Relaxed structures: amorphous SiO2/HfO2 with an oxide layer of 50% In and 50% Lu

Each slab has the added oxide between SiO2 below and HfO2 above. Learned potentials melted, quenched and relaxed it. DFT then relaxed only its middle, for up to 12 steps.

A slab (Hf24In4Lu4O108Si24), relaxed in r2SCAN:
164
Lattice="10.5 0 0 0 10.5 0 0 0 29" pbc="T T F"
O 6.786 10.088 5.24
O 9.535 0.22 5.446
O 4.285 0.281 5.434
O 1.712 0.873 5.369
O 4.627 8.132 5.5
O 4.343 5.45 5.747
O 7.779 2.079 5.8
O 3.583 2.873 5.792
O 2.183 6.984 5.815
Si 5.308 9.598 5.851
Si 8.001 0.454 5.978
Si 3.167 1.306 6.001
O 9.868 6.897 6.125
Si 0.483 0.132 6.18
Si 3.774 6.914 6.211
O 8.024 4.979 6.391
O 0.832 9.074 6.454
Si 4.42 4.039 6.575
Si 0.841 7.464 6.603
Si 7.532 3.424 6.723
O 5.934 3.531 6.782
Si 8.569 6.41 7.014
O 7.524 7.674 7.256
O 5.565 9.463 7.448
O 7.997 10.326 7.508
O 0.487 0.898 7.627
O 3.092 1.121 7.606
O 3.866 6.94 7.856
Si 7.041 9.083 8.01
O 8.294 2.97 8.075
O 3.903 4.361 8.089
O 1.005 6.893 8.127
O 9.058 6.115 8.524
Si 1.804 0.98 8.572
Si 3.947 5.738 8.962
Si 10.255 6.983 9.167
O 9.869 8.54 9.386
O 6.965 8.928 9.6
O 1.445 10.2 9.562
O 2.307 2.065 9.707
Si 8.28 3.201 9.672
O 5.387 5.743 9.689
O 7.871 4.715 10.033
O 2.812 5.8 10.141
O 9.844 2.951 10.168
O 7.055 2.341 10.311
Si 0.096 9.662 10.349
O 0.212 6.295 10.526
Si 6.591 5.401 10.728
O 9.631 0.278 10.926
Si 3.129 1.717 11.094
Si 6.624 8.389 11.082
Si 1.559 5.714 11.156
O 4.461 2.592 11.309
O 7.058 6.841 11.274
O 3.649 0.231 11.392
O 5.016 8.528 11.387
Si 0.285 2.885 11.487
O 1.188 4.228 11.601
O 0.555 8.761 11.635
Si 6.104 2.688 11.655
O 6.18 4.322 11.856
O 1.756 1.957 12.053
O 7.405 9.19 12.244
Si 4.15 9.518 12.345
O 1.759 6.54 12.584
Lu 8.537 0.571 12.745
O 6.738 1.681 12.707
O 9.928 2.474 12.758
Si 1.374 8.154 12.84
O 2.771 8.904 12.909
O 4.965 9.803 13.712
O 0.064 0.404 14.126
Hf 1.204 2.038 14.114
O 6.035 6.502 14.194
In 6.64 8.502 14.175
O 0.563 8.094 14.254
O 5.845 3.734 14.478
O 8.275 4.989 14.651
O 8.332 9.628 14.71
Si 6.665 5.079 14.793
O 2.882 1.501 15.005
O 0.679 3.687 14.95
Lu 1.763 6.101 15.043
Hf 10.132 9.553 15.415
O 3.385 4.878 15.506
O 3.023 7.872 15.487
In 4.473 2.991 15.826
Lu 3.976 10.045 15.761
In 9.489 4.279 16.108
Lu 4.531 6.64 16.223
O 5.825 8.56 16.155
O 5.355 1.085 16.352
O 6.32 5.356 16.393
O 0.414 5.772 16.67
O 0.283 0.155 16.893
O 2.901 0.024 17.681
O 0.19 3.098 17.746
O 8.175 3.617 17.704
O 2.903 6.203 17.79
O 8.056 10.06 17.784
O 2.732 3.075 17.864
O 5.466 3.284 17.899
O 8.081 6.698 17.941
Hf 6.83 8.408 17.94
In 6.439 1.228 18.115
Hf 1.395 1.394 18.083
Hf 1.488 4.767 18.11
Hf 6.61 4.967 18.342
O 5.448 6.887 18.341
O 5.472 9.611 18.699
O 10.303 8.441 19.234
Hf 9.247 3.149 19.369
O 10.412 5.052 19.39
O 10.376 1.254 19.451
Hf 4.056 3.135 19.476
Hf 3.826 6.535 19.51
Hf 9.284 6.764 19.517
Hf 9.206 10.088 19.452
Hf 3.779 10.224 19.473
O 5.012 1.411 19.689
O 7.862 1.525 19.762
O 5.11 4.876 19.791
O 2.477 1.403 19.912
O 2.545 4.857 19.94
O 2.975 8.371 19.925
O 7.795 8.414 19.939
O 7.906 4.856 19.961
O 3.745 3.156 21.589
O 8.996 3.152 21.585
O 3.745 6.655 21.587
O 8.995 6.651 21.586
O 3.745 10.153 21.588
O 8.994 10.151 21.586
O 1.217 3.152 21.784
O 6.467 3.151 21.783
O 1.217 6.654 21.782
O 6.466 6.651 21.781
O 1.217 10.154 21.783
O 6.466 10.152 21.781
Hf 2.329 1.403 22.072
Hf 7.579 1.402 22.068
Hf 2.33 4.905 22.072
Hf 7.58 4.902 22.068
Hf 2.331 8.404 22.071
Hf 7.579 8.402 22.068
Hf 4.994 3.152 23.173
Hf 10.242 3.151 23.172
Hf 4.993 6.651 23.172
Hf 10.242 6.651 23.171
Hf 4.993 10.151 23.172
Hf 10.243 10.151 23.172
O 3.696 1.405 23.546
O 8.945 1.404 23.543
O 3.696 4.908 23.547
O 8.946 4.903 23.544
O 3.696 8.405 23.547
O 8.945 8.402 23.543
O 0.888 1.401 23.596
O 6.138 1.401 23.594
O 0.886 4.902 23.594
O 6.138 4.901 23.593
O 0.888 8.402 23.595
O 6.139 8.401 23.591

A slab (Hf24In4Lu4O108Si24), relaxed in r2SCAN:
164
Lattice="10.5 0 0 0 10.5 0 0 0 29" pbc="T T F"
O 10.209 9.089 5.315
O 7.659 10.104 5.305
O 9.969 1.146 5.403
O 5.818 1.536 5.42
O 5.078 9.391 5.38
O 4.571 6.675 5.496
O 2.568 8.235 5.515
O 1.618 2.688 5.666
Si 9.177 10.267 5.835
Si 6.171 0 5.881
O 4.926 4.071 5.867
O 2.42 5.132 5.907
Si 4.148 8.184 5.97
Si 1.2 8.951 6.029
O 1.77 10.483 6.041
O 7.561 3.459 6.055
Si 0.911 1.338 6.172
Si 6.017 2.934 6.259
Si 4.015 5.354 6.284
Si 1.333 4.062 6.5
O 10.188 4.301 6.507
Si 8.727 3.839 7.144
O 0.701 8.116 7.333
O 6.209 0.022 7.511
O 9.097 10.41 7.476
O 4.386 8.223 7.592
O 0.667 1.459 7.771
O 5.759 2.565 7.83
O 4.184 5.686 7.893
O 1.819 3.884 8.022
O 8.077 5.046 8.005
O 8.884 2.545 8.117
Si 9.695 1.157 8.361
Si 5.887 1.155 8.621
Si 4.749 7.035 8.653
O 6.361 6.863 8.863
Si 0.97 7.788 8.868
O 0.966 6.17 8.971
O 4.517 0.625 9.331
Si 7.485 5.771 9.26
Si 1.481 4.699 9.375
O 2.29 8.373 9.565
O 10.215 8.404 9.743
O 9.744 0.806 9.908
O 6.885 1.456 9.867
O 8.749 6.378 10.03
O 4.377 7.357 10.179
O 0.331 3.916 10.272
O 6.886 4.669 10.283
O 2.756 4.88 10.377
Si 9.085 7.791 10.741
Si 4.025 0.519 10.879
O 2.573 1.096 11.028
O 7.645 8.44 11.048
Si 2.98 8.239 11.065
In 0.618 1.232 11.249
O 4.157 9.415 11.404
Si 6.673 1.566 11.487
O 5.095 1.296 11.814
Si 7.388 4.529 11.818
Lu 5.875 7.778 11.814
Si 0.041 4.176 11.887
Si 2.656 5.395 11.919
O 1.755 8.853 11.996
O 3.227 6.904 12.138
O 7.613 0.525 12.219
O 6.937 3.036 12.201
O 9.004 4.646 12.164
O 9.765 7.515 12.209
O 1.067 5.372 12.31
O 6.825 5.871 12.56
O 0.42 2.814 12.65
O 3.487 4.394 12.86
O 0.015 0.32 13.029
Hf 0.366 8.857 13.386
Lu 8.477 6.738 13.879
Lu 8.541 0.498 14.027
O 6.027 7.769 14.086
O 8.959 8.914 14.251
O 2.749 2.333 14.445
Si 3.198 3.861 14.37
O 1.147 7.281 14.691
Hf 0.953 1.447 14.755
O 1.364 9.964 14.901
O 6.604 0.831 14.977
O 7.098 4.307 15.008
O 2.023 4.766 15.002
O 9.929 5.361 15.048
O 9.639 1.884 15.231
O 4.582 4.102 15.169
Si 0.909 5.824 15.437
In 5.743 5.947 15.407
In 6.037 9.382 15.372
In 2.697 8.503 15.452
Hf 6.045 2.621 15.672
O 4.092 9.995 15.705
O 8.005 6.88 15.91
O 3.96 6.964 16.103
Lu 8.544 4.551 16.611
O 1.519 1.499 16.928
O 4.692 1.984 16.97
O 7.377 2.681 17.126
O 1.169 6.014 17.074
Hf 3.361 0.62 17.2
O 6.51 8.882 17.32
O 6.522 5.635 17.377
O 2.19 8.766 17.511
O 10.23 3.729 17.776
Hf 8.059 7.53 17.771
Hf 3.057 6.697 17.904
O 9.612 8.74 18.072
O 3.884 4.995 18.364
O 9.062 5.901 18.406
Hf 0.584 2.099 18.715
O 4.129 10.347 18.786
O 9.268 1.455 18.882
Hf 0.341 5.287 18.937
Hf 7.44 1.978 18.978
Hf 0.793 8.978 18.957
Hf 5.627 5.504 19.108
O 4.447 7.392 19.096
Hf 5.557 9.116 19.125
O 1.444 0.3 19.435
O 1.512 7.075 19.456
O 6.924 7.309 19.521
O 6.844 0.176 19.552
O 1.487 3.717 19.576
O 6.853 3.829 19.575
O 0.346 1.991 21.19
O 5.597 1.994 21.195
O 0.351 5.494 21.193
O 5.6 5.492 21.194
O 0.349 8.996 21.193
O 5.6 8.995 21.195
O 2.875 1.993 21.392
O 8.125 1.992 21.39
O 2.878 5.491 21.391
O 8.128 5.493 21.388
O 2.878 8.993 21.391
O 8.126 8.993 21.397
Hf 1.764 0.242 21.676
Hf 7.014 0.242 21.68
Hf 1.764 3.743 21.677
Hf 7.013 3.742 21.677
Hf 1.766 7.242 21.677
Hf 7.015 7.242 21.679
Hf 4.349 1.992 22.782
Hf 9.601 1.991 22.778
Hf 4.352 5.491 22.78
Hf 9.6 5.491 22.778
Hf 4.351 8.993 22.78
Hf 9.604 8.991 22.781
O 0.396 3.742 23.148
O 0.398 7.244 23.149
O 0.399 0.243 23.15
O 3.206 0.243 23.203
O 5.648 0.244 23.152
O 8.458 0.244 23.206
O 3.205 3.743 23.206
O 5.647 3.741 23.151
O 8.456 3.743 23.201
O 3.208 7.243 23.203
O 5.648 7.241 23.151
O 8.457 7.24 23.205

A slab (Hf24In4Lu4O108Si24), relaxed in r2SCAN:
164
Lattice="10.5 0 0 0 10.5 0 0 0 30" pbc="T T F"
O 7.376 3.233 5.388
O 6.539 0.26 5.796
Si 7.037 1.801 6.173
O 9.09 5.178 6.288
O 6.461 5.6 6.342
Si 7.638 4.477 6.429
O 8.537 1.467 6.701
O 4.227 7.091 6.802
O 10.352 9.984 6.757
O 5.668 2.308 6.913
O 6.605 8.215 6.86
O 0.634 2.072 6.981
O 10.481 7.232 7.016
Si 6.073 9.755 7.012
O 4.453 9.65 7.149
Si 5.798 6.813 7.171
Si 9.944 0.983 7.287
O 2.06 8.692 7.283
O 3.15 3.108 7.378
O 0.946 4.693 7.39
Si 10.15 5.696 7.413
Si 0.469 8.68 7.533
Si 3.575 8.362 7.619
Si 1.544 3.213 7.719
O 7.687 3.846 7.927
Si 4.573 2.698 8.039
O 6.627 10.364 8.428
O 5.784 6.479 8.778
O 9.738 0.863 8.888
O 9.519 5.755 8.906
O 4.537 1.378 8.994
O 5.279 3.87 8.953
O 0.088 8.867 9.115
O 3.736 7.984 9.208
O 1.504 2.949 9.306
Si 6.876 3.673 9.311
Si 5.978 0.838 9.56
O 6.971 2.117 9.822
Si 9.22 4.623 10
Si 10.184 10.242 9.978
O 7.689 4.592 10.398
Lu 5.282 7.618 10.408
Si 0.929 2.413 10.689
O 10.069 3.508 10.686
O 0.747 0.803 10.752
O 5.7 10.373 10.849
O 9.127 9.878 11.113
O 4.867 5.994 11.492
O 1.847 2.81 11.911
O 1.142 8.329 12.1
O 3.62 9.474 12.182
Si 5.142 10.058 12.393
O 5.895 8.609 12.688
Si 4.597 5.325 12.896
In 10.103 9.523 12.87
O 3.019 4.905 13.023
Si 2.277 9.025 12.983
O 5.456 3.99 13.139
Si 2.145 3.6 13.299
O 5.324 0.744 13.405
O 1.508 10.398 13.5
O 0.693 4.071 13.819
O 7.283 6.923 14.033
O 9.782 6.284 14.15
O 4.795 6.475 14.076
Si 5.869 7.707 14.111
O 2.931 2.587 14.326
O 2.614 8.232 14.371
O 9.025 8.872 14.377
Lu 5.153 2.559 14.507
Si 8.67 7.339 14.738
Si 0.233 5.205 14.879
In 1.906 0.897 15.244
O 10.452 1.36 15.188
O 5.643 8.725 15.317
O 1.616 5.937 15.41
Si 2.023 7.501 15.708
O 5.471 3.906 16.149
O 8.068 2.149 16.162
O 10.098 4.503 16.166
O 8.559 7.241 16.332
O 0.76 8.309 16.291
Si 9.485 1.468 16.457
O 3.216 0.352 16.706
O 3.245 7.338 16.758
Lu 4.25 5.299 17.118
In 4.741 8.763 17.132
O 9.272 10.484 17.191
O 2.685 3.626 17.356
Hf 9.649 8.484 17.456
Lu 6.954 3.222 17.556
O 10.373 2.18 17.723
Hf 0.807 4.143 17.735
O 5.632 6.925 17.862
O 5.51 1.714 18.131
In 3.416 1.719 18.236
O 0.917 6 18.501
O 5.202 4.627 18.936
O 8.015 4.576 18.957
O 8.51 7.394 19.001
O 0.224 9.242 18.968
O 4.971 9.68 18.985
O 8.094 1.966 19.13
Hf 9.814 0.733 19.321
Hf 6.813 6.224 19.295
O 8.106 9.973 19.519
Hf 6.474 0.75 19.646
O 1.109 3.829 19.699
O 1.364 0.833 19.809
O 3.454 2.371 20.229
O 2.744 7.653 20.399
Hf 1.146 5.888 20.457
Hf 8.299 3.521 20.687
Hf 4.794 3.822 20.74
O 6.485 7.656 20.691
Hf 8.605 8.458 20.748
Hf 1.349 9.16 20.674
O 6.352 2.459 20.803
Hf 4.634 8.734 20.777
O 9.919 2.197 20.869
O 10.491 7.533 20.93
Hf 1.457 2.47 21.002
O 2.976 4.903 21.24
O 9.899 4.945 21.248
O 6.577 4.982 21.182
O 3.112 10.066 21.291
O 9.965 10.059 21.262
O 6.115 10.186 21.286
O 1.245 3.649 22.871
O 4.739 3.65 22.87
O 8.242 3.654 22.865
O 1.24 8.9 22.868
O 4.748 8.901 22.866
O 8.238 8.902 22.869
O 1.241 0.925 23.068
O 4.744 0.925 23.062
O 8.242 0.93 23.053
O 1.244 6.175 23.064
O 4.742 6.177 23.06
O 8.242 6.178 23.061
Hf 2.993 5.06 23.356
Hf 6.491 5.062 23.351
Hf 9.992 5.063 23.351
Hf 2.991 10.312 23.351
Hf 6.494 10.31 23.351
Hf 9.989 10.312 23.352
Hf 8.242 2.396 24.447
Hf 1.242 2.398 24.456
Hf 4.744 2.395 24.453
Hf 1.242 7.646 24.451
Hf 4.744 7.646 24.451
Hf 8.241 7.647 24.452
O 2.991 3.688 24.83
O 6.49 3.687 24.821
O 9.99 3.69 24.823
O 2.992 8.939 24.82
O 6.491 8.938 24.827
O 9.987 8.939 24.824
O 2.994 1.247 24.879
O 6.496 1.245 24.876
O 9.987 1.248 24.878
O 2.994 6.498 24.879
O 6.491 6.496 24.878
O 9.992 6.498 24.877

A slab (Hf24In4Lu4O108Si24), relaxed in r2SCAN:
164
Lattice="10.5 0 0 0 10.5 0 0 0 29" pbc="T T F"
O 6.931 1.698 5.193
O 6.355 4.455 5.423
O 7.755 9.486 5.418
O 8.863 3.273 5.542
O 6.727 7.056 5.693
Si 7.271 3.165 5.837
O 9.401 7.14 5.78
Si 6.895 0.259 5.995
O 0.881 2.665 6.03
O 5.298 10.439 5.997
O 4.234 6.1 6.107
Si 8.002 7.991 6.079
Si 5.842 5.8 6.238
O 1.516 6.285 6.246
O 3.029 1.208 6.615
O 3.01 3.944 6.638
Si 10.006 3.238 6.68
Si 2.876 5.554 6.831
Si 10.464 6.344 6.787
Si 2.219 2.569 6.949
O 10.113 4.796 7.125
Si 4.367 0.51 7.201
O 7.133 3.147 7.45
O 7.339 0.576 7.554
O 8.03 8.326 7.664
O 6.109 5.636 7.825
O 9.803 2.257 7.998
O 5.075 1.674 8.103
O 10.271 7.116 8.21
O 4.183 9.731 8.163
Si 6.678 1.872 8.321
O 2.779 5.827 8.431
O 1.797 2.549 8.529
Si 8.895 7.682 8.869
Si 0.385 2.139 9.226
Si 6.393 6.381 9.208
O 5.511 7.725 9.3
O 7.984 6.549 9.509
Si 4.264 8.773 9.49
O 2.903 7.91 9.749
O 0.329 0.622 9.803
O 9.136 9.002 9.763
O 6.939 2.11 9.886
Si 2.618 6.334 9.932
O 0.219 3.245 10.403
O 6.129 5.301 10.357
O 1.197 5.878 10.6
Si 10.188 9.864 10.632
O 3.629 5.586 10.941
O 4.466 9.522 10.901
O 0.666 8.761 11.26
Si 6.524 2.547 11.419
Si 0.631 4.481 11.37
O 5.054 3.33 11.512
Si 4.995 4.949 11.456
O 9.465 0.141 11.914
O 9.873 5.208 12.023
O 7.612 3.481 12.102
O 6.37 1.163 12.229
O 8.503 7.391 12.219
O 2.6 0.203 12.341
In 7.802 5.47 12.414
Si 3.698 9.558 12.358
O 1.649 3.992 12.527
Hf 10.379 7.297 12.466
O 5.554 5.738 12.766
O 3.161 8.134 12.988
O 4.891 9.893 13.437
Si 8.981 10.079 13.412
Si 6.237 0.238 13.529
Lu 0.974 0.627 13.466
O 7.452 9.644 13.555
O 10.17 9.028 13.731
O 0.482 6.443 14.203
In 4.665 7.085 14.174
O 9.303 0.91 14.323
Hf 1.974 4.273 14.495
O 8.245 5.634 14.526
O 1.769 2.151 14.724
O 6.355 1.068 14.918
O 2.926 6.025 14.887
Lu 1.984 8.006 15.204
O 1.587 10.235 15.336
O 3.691 3.774 15.455
O 5.69 5.88 15.53
Si 7.106 5.173 15.598
O 6.957 3.545 15.773
O 4.137 8.37 15.761
O 0.476 4.346 15.862
Si 2.097 1.138 16.019
In 8.194 1.611 15.962
In 5.021 2.327 15.957
Hf 9.871 6.055 15.999
O 0.238 7.785 16.393
O 3.611 0.969 16.482
O 7.992 5.506 16.938
Lu 3.712 5.402 16.976
O 1.22 1.704 17.264
O 8.366 0.158 17.406
O 2.495 7.301 17.426
O 9.02 2.725 17.645
O 6.091 2.205 17.731
O 6.017 7.629 17.783
Hf 4.106 8.617 17.795
Hf 0.618 3.623 17.936
O 2.417 4.181 18.04
O 10.223 5.452 18.086
O 9.109 8.041 18.139
Hf 7.266 3.833 18.201
O 5.427 4.874 18.229
Hf 0.795 8.535 18.27
Hf 7.382 9.113 18.332
O 5.451 10.081 18.342
O 2.509 9.704 18.424
O 0.124 10.31 19.139
Lu 2.108 1.073 19.33
Hf 9.159 1.127 19.269
Hf 5.785 1.183 19.458
Hf 5.841 6.442 19.451
Hf 9.179 6.54 19.464
O 7.637 5.19 19.607
O 0.356 2.515 19.717
O 4.224 7.601 19.683
O 4.01 1.98 19.842
O 7.456 2.502 19.837
O 7.577 10.427 19.821
O 0.453 7.523 19.897
O 7.432 7.712 19.943
O 5.739 1.197 21.549
O 9.234 1.191 21.547
O 2.231 6.445 21.548
O 5.737 6.448 21.545
O 9.24 6.441 21.546
O 2.236 1.196 21.55
O 2.237 3.722 21.738
O 5.736 3.723 21.736
O 9.236 3.717 21.742
O 2.236 8.972 21.739
O 5.736 8.974 21.737
O 9.238 8.968 21.739
Hf 0.487 2.603 22.031
Hf 3.986 2.606 22.031
Hf 7.485 2.604 22.032
Hf 0.486 7.852 22.032
Hf 3.985 7.857 22.028
Hf 7.485 7.855 22.027
Hf 2.236 5.189 23.13
Hf 5.736 5.19 23.127
Hf 9.236 5.189 23.13
Hf 2.237 10.439 23.131
Hf 5.737 10.44 23.13
Hf 9.236 10.437 23.13
O 0.484 1.229 23.502
O 3.986 1.231 23.502
O 7.487 1.231 23.506
O 0.483 6.479 23.507
O 3.984 6.481 23.498
O 7.486 6.482 23.498
O 0.487 4.038 23.557
O 3.987 4.04 23.556
O 7.483 4.041 23.557
O 0.487 9.288 23.558
O 3.987 9.289 23.558
O 7.485 9.289 23.553

A slab (Hf24In4Lu4O108Si24), relaxed in r2SCAN:
164
Lattice="10.5 0 0 0 10.5 0 0 0 29" pbc="T T F"
O 0.493 5.216 5.095
O 2.573 7.153 5.283
O 10.473 7.84 5.538
O 10.097 2.412 5.699
Si 1.056 6.641 5.721
O 5.292 7.533 5.803
O 3.752 9.564 5.835
O 7.954 8.522 5.948
Si 0.107 3.94 6.087
Si 3.743 7.962 6.135
O 7.368 5.939 6.163
O 5.491 1.182 6.302
Si 6.806 7.455 6.419
O 10.063 10.273 6.425
Si 9.496 8.738 6.491
O 2.925 1.389 6.574
Si 4.159 0.345 6.727
O 8.011 1.134 6.835
Si 9.605 1.288 6.807
O 1.523 3.655 6.791
O 6.892 3.44 6.956
O 9.396 4.462 7.025
Si 6.64 1.864 7.233
Si 7.82 4.749 7.188
O 1.114 6.364 7.313
Si 2.595 2.684 7.465
O 3.295 7.754 7.7
O 3.906 3.559 7.784
O 6.683 7.696 8.03
O 9.544 8.254 8.052
O 10.08 1.79 8.301
O 5.128 5.672 8.252
O 4.412 10.347 8.264
Si 2.109 6.927 8.445
O 7.615 5.301 8.707
O 6.284 1.548 8.798
O 2.072 2.208 8.901
Si 4.027 4.717 8.905
Si 6.416 6.373 8.915
O 0.906 10.173 8.873
O 2.728 5.626 9.198
Si 0.077 8.817 9.21
Si 0.763 1.268 9.258
Si 5.286 0.466 9.515
O 1.246 7.734 9.518
O 4.459 4.002 10.297
O 6.038 9.734 10.282
O 6.272 6.972 10.411
O 4.399 1.333 10.596
O 9.752 8.958 10.594
O 0.312 1.385 10.757
Si 5.78 8.357 11.138
Si 4.016 2.771 11.257
O 4.205 8.261 11.386
O 2.466 2.89 11.742
Si 10.31 8.862 12.104
O 1.381 9.281 12.329
Lu 0.856 0.988 12.627
O 10.104 7.357 12.626
O 6.634 8.389 12.577
O 4.754 3.038 12.728
O 6.487 1.05 12.849
In 3.079 8.08 12.991
O 9.581 10.044 12.985
O 7.267 3.514 13.41
Si 6.058 2.437 13.508
O 1.97 6.335 13.5
O 0.266 2.821 13.568
In 2.328 3.438 13.698
Si 0.419 6.634 13.824
O 2.643 1.255 13.886
In 7.772 10.416 13.873
Si 6.384 7.82 14.13
Hf 9.053 3.574 14.194
O 9.996 5.375 14.236
O 4.841 7.278 14.255
O 7.43 6.726 14.678
O 3.253 9.311 14.777
O 8.657 1.597 15.035
O 6.608 9.188 15.045
Si 2.554 0.236 15.118
O 5.623 2.176 15.102
O 0.245 7.532 15.181
O 0.993 10.441 15.483
O 2.404 3.7 15.676
Lu 8.928 6.368 16.024
O 8.745 4.103 16.105
Lu 3.935 7.732 16.164
O 3.245 0.959 16.448
O 8.819 8.543 16.691
Hf 0.366 8.926 16.681
Hf 5.114 1.88 16.94
Hf 8.684 2.165 16.904
O 2.917 6 16.948
Si 2.906 4.409 17.006
O 2.208 8.436 17.305
O 4.377 3.752 17.47
O 10.478 2.612 17.631
O 5.51 7.829 17.557
O 6.886 2.823 17.66
O 5.685 0.099 17.836
O 8.361 0.418 17.919
In 1.819 1.542 17.956
O 0.078 7.041 17.959
Hf 7.357 9.055 17.95
O 0.532 10.416 18.151
O 2.076 3.822 18.353
O 7.585 7.072 18.724
O 3.657 1.571 19.024
Hf 2.098 7.278 18.997
O 8.923 4.884 19.345
Hf 0.085 3.698 19.434
Hf 5.417 7.086 19.419
Hf 9.705 0.343 19.539
Hf 7.322 3.502 19.504
O 3.68 5.97 19.459
O 3.69 8.64 19.494
Hf 9.475 7.045 19.6
O 8.837 9.034 19.56
Hf 4.654 10.372 19.573
O 8.891 2.285 19.68
Lu 3.986 3.815 19.697
O 6.078 5.111 19.989
O 0.894 5.536 20.038
O 6.195 8.975 20.004
O 0.903 1.856 20.053
O 6.042 2.048 20.098
O 0.897 8.459 20.075
O 4.882 0.112 21.672
O 10.133 0.109 21.668
O 4.882 3.615 21.675
O 10.134 3.61 21.664
O 4.881 7.111 21.675
O 10.131 7.109 21.665
O 2.162 0.108 21.872
O 7.412 0.108 21.859
O 2.163 3.607 21.869
O 7.412 3.608 21.86
O 2.162 7.11 21.87
O 7.409 7.106 21.867
Hf 6.297 1.857 22.15
Hf 1.049 1.858 22.154
Hf 1.05 5.358 22.15
Hf 6.295 5.356 22.158
Hf 1.048 8.857 22.153
Hf 6.297 8.858 22.152
Hf 8.885 3.605 23.249
Hf 3.636 0.108 23.26
Hf 8.883 0.106 23.251
Hf 3.635 3.608 23.261
Hf 3.635 7.108 23.262
Hf 8.886 7.104 23.251
O 4.932 1.861 23.627
O 10.18 1.86 23.625
O 4.932 5.359 23.636
O 10.181 5.355 23.622
O 4.934 8.861 23.631
O 10.181 8.854 23.625
O 2.489 1.858 23.686
O 7.739 1.855 23.673
O 2.489 5.359 23.681
O 7.739 5.354 23.679
O 2.49 8.859 23.685
O 7.74 8.859 23.674

A slab (Hf24In4Lu4O108Si24), relaxed in r2SCAN:
164
Lattice="10.5 0 0 0 10.5 0 0 0 29" pbc="T T F"
O 1.396 0.926 5.306
O 4.021 1.155 5.347
O 2.792 8.955 5.352
O 6.609 2.054 5.501
O 0.823 3.657 5.611
Si 2.76 0.124 5.766
O 9.337 1.757 5.753
O 4.261 6.503 5.803
O 4.731 3.863 5.876
Si 0.438 2.083 5.996
Si 5.057 2.26 6.034
O 1.676 6.366 6.2
Si 2.963 7.455 6.183
O 9.622 5.495 6.412
Si 7.914 2.068 6.506
Si 0.707 5.04 6.55
Si 5.08 5.308 6.601
O 6.716 5.609 6.614
O 8.079 3.522 7.21
Si 8.201 5.135 7.183
O 2.84 0.066 7.385
O 0.707 1.94 7.578
O 5.08 1.998 7.646
O 7.493 1.018 7.697
O 3.342 8.028 7.66
O 5.368 9.921 7.96
O 1.086 4.467 8.062
O 4.499 5.243 8.13
Si 3.788 9.513 8.153
Si 6.01 0.874 8.376
O 8.447 5.785 8.64
Si 0.792 3.009 8.781
O 2.287 2.788 9.331
O 9.892 8.081 9.433
Si 4.607 5.464 9.699
O 3.605 9.445 9.74
Si 9.102 6.701 9.831
O 5.913 1.101 10.001
O 10.306 2.503 9.961
O 3.623 6.681 10.078
O 6.103 5.753 10.206
O 1.276 9.843 10.333
O 4.201 4.158 10.533
Si 3.994 8.157 10.64
Si 10.382 9.155 10.608
Si 2.973 3.166 10.688
O 5.602 8.269 10.655
O 9.395 10.465 10.824
O 10.037 5.853 10.882
O 8.005 7.302 10.866
Si 6.475 7.019 11.146
Si 9.966 1.478 11.232
O 3.582 1.772 11.199
Si 5.121 1.191 11.448
O 1.924 3.714 11.771
O 3.099 8.285 11.947
In 2.499 10.422 11.877
O 8.778 2.236 11.99
O 0.003 8.21 11.992
O 4.664 10.38 12.217
O 0.717 1.248 12.324
Si 10.378 6.607 12.307
O 5.818 2.26 12.487
O 1.443 6.082 12.711
O 6.049 6.778 12.658
Si 1.906 4.542 13.137
In 7.624 1.3 13.289
O 9.578 6.285 13.647
O 7.11 9.889 13.706
O 3.371 4.671 13.824
In 2.561 7.838 13.81
O 2.283 9.903 13.971
O 0.886 3.895 14.23
Si 5.906 6.543 14.235
Hf 4.996 3.225 14.313
O 3.345 2.008 14.401
Lu 0.924 1.587 14.462
O 6.092 4.967 14.479
O 4.376 6.984 14.747
O 9.303 1.745 14.928
O 6.924 7.553 15.009
O 6.438 1.961 15.091
Si 6.897 9.182 15.126
Lu 3.654 0.253 15.435
Lu 10.498 5.612 15.431
O 1.728 6.793 15.359
Hf 3.313 5.524 15.878
O 5.489 9.613 15.908
O 8.127 9.78 16.066
O 4.422 3.845 16.189
O 1.636 0.348 16.322
Hf 7.961 1.411 16.329
O 1.674 4.667 16.837
O 9.788 5.763 17.465
O 7.403 2.925 17.629
O 3.906 0.662 17.703
O 9.537 0.919 17.721
O 3.897 6.015 17.7
O 3.395 8.628 17.72
O 10.452 8.747 17.767
O 6.888 8.303 17.913
Hf 1.697 9.688 17.939
O 6.884 0.394 17.959
O 6.996 5.506 18.028
Lu 5.245 4.314 18.116
Hf 5.241 9.506 18.095
Hf 8.588 9.441 18.152
Si 1.618 4.245 18.396
Hf 8.67 4.406 18.402
O 0.228 3.401 18.601
O 2.882 3.305 18.75
Hf 3.631 1.582 19.43
Hf 3.459 7.041 19.393
In 10.463 7.028 19.355
O 1.621 0.596 19.542
Hf 10.185 1.613 19.46
Hf 6.968 1.662 19.509
O 5.305 2.736 19.527
O 1.646 5.451 19.541
Hf 6.883 6.918 19.461
O 8.648 8.024 19.626
O 1.748 8.133 19.59
O 5.122 8.109 19.64
O 5.189 0.21 19.918
O 8.655 0.192 19.936
O 8.611 2.819 19.858
O 8.635 5.518 19.997
O 5.119 5.565 19.951
O 3.411 1.378 21.569
O 6.901 1.379 21.57
O 10.401 1.378 21.567
O 3.409 6.627 21.568
O 6.903 6.629 21.568
O 10.405 6.63 21.567
O 3.408 4.097 21.758
O 6.91 4.099 21.76
O 10.405 4.098 21.756
O 3.405 9.349 21.767
O 6.899 9.348 21.769
O 10.401 9.35 21.77
Hf 1.657 5.212 22.045
Hf 5.158 5.215 22.045
Hf 8.657 5.213 22.047
Hf 1.653 10.46 22.051
Hf 5.153 10.465 22.057
Hf 8.65 10.462 22.054
Hf 3.405 2.626 23.152
Hf 6.905 2.627 23.154
Hf 10.403 2.626 23.15
Hf 3.404 7.873 23.157
Hf 6.9 7.873 23.158
Hf 10.402 7.872 23.157
O 1.653 1.327 23.523
O 5.154 1.33 23.533
O 8.651 1.327 23.526
O 1.653 6.573 23.523
O 5.154 6.575 23.527
O 8.654 6.575 23.525
O 1.654 3.768 23.57
O 5.156 3.773 23.571
O 8.658 3.771 23.576
O 1.653 9.016 23.579
O 5.15 9.02 23.585
O 8.649 9.017 23.581
